Relaxed surfaces of Au3Cs2Zn3 (R-3m)

Miller indices refer to the conventional cell with roughly a = 4.6 Å, c = 39.0 Å. A slab's termination, or an adsorbate's site, needn't be the most stable one. Unless it was free, the lattice is the bulk crystal's, which may come from another functional.

A (0001) slab (6 Au, 4 Cs and 6 Zn atoms), relaxed in r2SCAN with the first 2 atoms held:
16
Lattice="4.541 0 0 0 7.8652 0 0 0 29.456" pbc="T T F"
Cs 2.27 1.311 14.533
Cs 0 5.243 14.533
Cs 0 7.78 8.466
Au 2.27 1.255 10.917
Au 0 5.288 11.052
Zn 0 2.615 11.304
Zn 2.27 6.554 11.387
Au 2.27 3.903 11.476
Au 0 0.032 11.918
Zn 0 2.656 17.508
Au 0 0.027 17.823
Au 2.27 3.945 17.9
Zn 2.27 6.567 17.931
Zn 2.27 1.32 17.999
Zn 0 5.279 18.093
Cs 0 2.526 20.791

A (0001) slab (3 Au, 2 Cs and 3 Zn atoms), relaxed in r2SCAN with the first 4 atoms held:
8
Lattice="4.541 0 0 -2.2705 3.9326 0 0 0 26.2787" pbc="T T F"
Cs 0 0 11.745
Au 2.27 1.311 14.465
Zn 0 2.622 14.917
Au 0 0 15.369
Zn 0 0 8.263
Au 2.27 1.311 8.547
Zn 0 2.622 8.493
Cs 2.27 1.311 17.927

A (01-18) slab (12 Au, 8 Cs and 12 Zn atoms), relaxed in r2SCAN:
32
Lattice="4.541 0 0 0 16.7618 0 0 0 27.3922" pbc="T T F"
Cs 2.27 12.263 8.503
Au 0 9.356 8.607
Zn 0 0.631 8.688
Cs 2.27 4.032 8.844
Zn 2.27 8.216 9.204
Au 2.27 16.532 9.427
Au 0 6.835 9.79
Zn 0 15.231 10.105
Zn 2.27 14.698 11.264
Au 2.27 6.648 11.356
Zn 0 5.452 12.116
Cs 0 9.657 12.076
Cs 0 1.383 12.235
Au 0 13.731 12.168
Au 2.27 4.361 12.916
Zn 2.27 12.831 13.007
Zn 0 12.389 14.385
Au 0 4.098 14.476
Cs 2.27 7.076 15.157
Au 2.27 11.489 15.224
Zn 2.27 3.006 15.276
Cs 2.27 15.563 15.316
Au 0 1.81 16.036
Zn 0 10.522 16.128
Zn 2.27 9.989 17.288
Au 2.27 1.623 17.602
Au 0 8.688 17.965
Zn 0 0.243 18.188
Cs 0 4.426 18.548
Zn 2.27 7.827 18.704
Au 2.27 15.864 18.785
Cs 0 12.958 18.889

A (0 1 -1 11) slab (12 Au, 8 Cs and 12 Zn atoms), relaxed in r2SCAN with the first 13 atoms held:
32
Lattice="4.541 0 0 2.2705 19.4655 0 0 0 26.9549" pbc="T T F"
Au 4.541 4.9 11.572
Zn 2.27 3.802 12.313
Cs 4.541 9.103 12.305
Au 2.27 14.451 12.348
Zn 4.541 13.176 12.893
Au 2.27 11.901 13.439
Zn 4.541 3.085 13.473
Cs 4.541 17.248 13.481
Au 2.27 1.986 14.214
Cs 2.27 6.19 14.947
Zn 4.541 0.888 14.954
Au 4.541 11.538 14.989
Zn 2.27 10.263 15.535
Zn 4.541 9.031 8.735
Au 2.27 8.042 9.323
Cs 2.27 12.309 9.398
Zn 4.541 6.64 9.728
Au 4.541 17.562 10.037
Cs 4.541 1.033 10.367
Zn 2.27 16.335 10.427
Zn 2.27 5.824 10.704
Au 4.541 14.881 10.796
Au 4.541 8.917 16.031
Zn 2.27 0.248 16.067
Cs 2.27 14.338 16.076
Au 2.27 18.358 16.611
Zn 4.541 17.415 17.23
Au 2.27 8.546 17.635
Cs 4.541 2.974 17.973
Zn 4.541 7.056 17.962
Au 2.27 5.853 18.394
Cs 4.541 10.889 18.873

A (1 1 -2 12) slab (18 Au, 12 Cs and 18 Zn atoms), relaxed in r2SCAN:
48
Lattice="7.8652 0 0 2.6217 15.9205 0 0 0 26.2201" pbc="T T F"
Cs 3.768 1.73 7.852
Cs 9.294 10.086 8.123
Au 2.573 13.574 8.381
Zn 5.253 5.44 8.502
Zn 7.864 13.713 8.609
Au 5.297 13.937 8.63
Zn 7.895 5.72 8.685
Au 2.646 5.675 8.773
Au 6.568 11.864 10.046
Cs 7.855 0.413 10.219
Zn 1.308 3.976 10.227
Cs 5.225 8.477 10.263
Zn 3.942 12.336 10.341
Au 6.574 4.179 10.366
Zn 3.977 4.393 10.569
Au 9.171 12.725 10.725
Au 2.613 10.571 11.888
Cs 6.457 14.889 12.007
Zn 5.241 2.726 12.052
Cs 1.319 7.094 12.116
Au 2.622 2.889 12.152
Zn 7.868 10.959 12.186
Zn 7.875 3.172 12.365
Au 5.244 11.318 12.437
Au 6.554 9.245 13.783
Zn 1.301 1.47 13.855
Zn 3.929 9.603 14.034
Au 6.554 1.753 14.068
Cs 2.613 13.468 14.104
Zn 3.935 1.916 14.168
Cs 5.341 5.673 14.213
Au 9.185 9.991 14.332
Au 2.627 7.837 15.495
Zn 5.199 0.249 15.651
Au 2.602 0.463 15.854
Zn 7.855 8.226 15.879
Zn 7.868 0.666 15.993
Cs 1.321 4.229 16.002
Cs 6.573 12.086 15.957
Au 5.23 8.698 16.174
Au 9.151 14.888 17.447
Zn 3.903 14.842 17.535
Au 6.501 6.625 17.59
Zn 3.934 6.849 17.611
Zn 6.544 15.122 17.718
Au 1.359 6.989 17.839
Cs 2.504 10.477 18.097
Cs 5.408 2.912 18.368
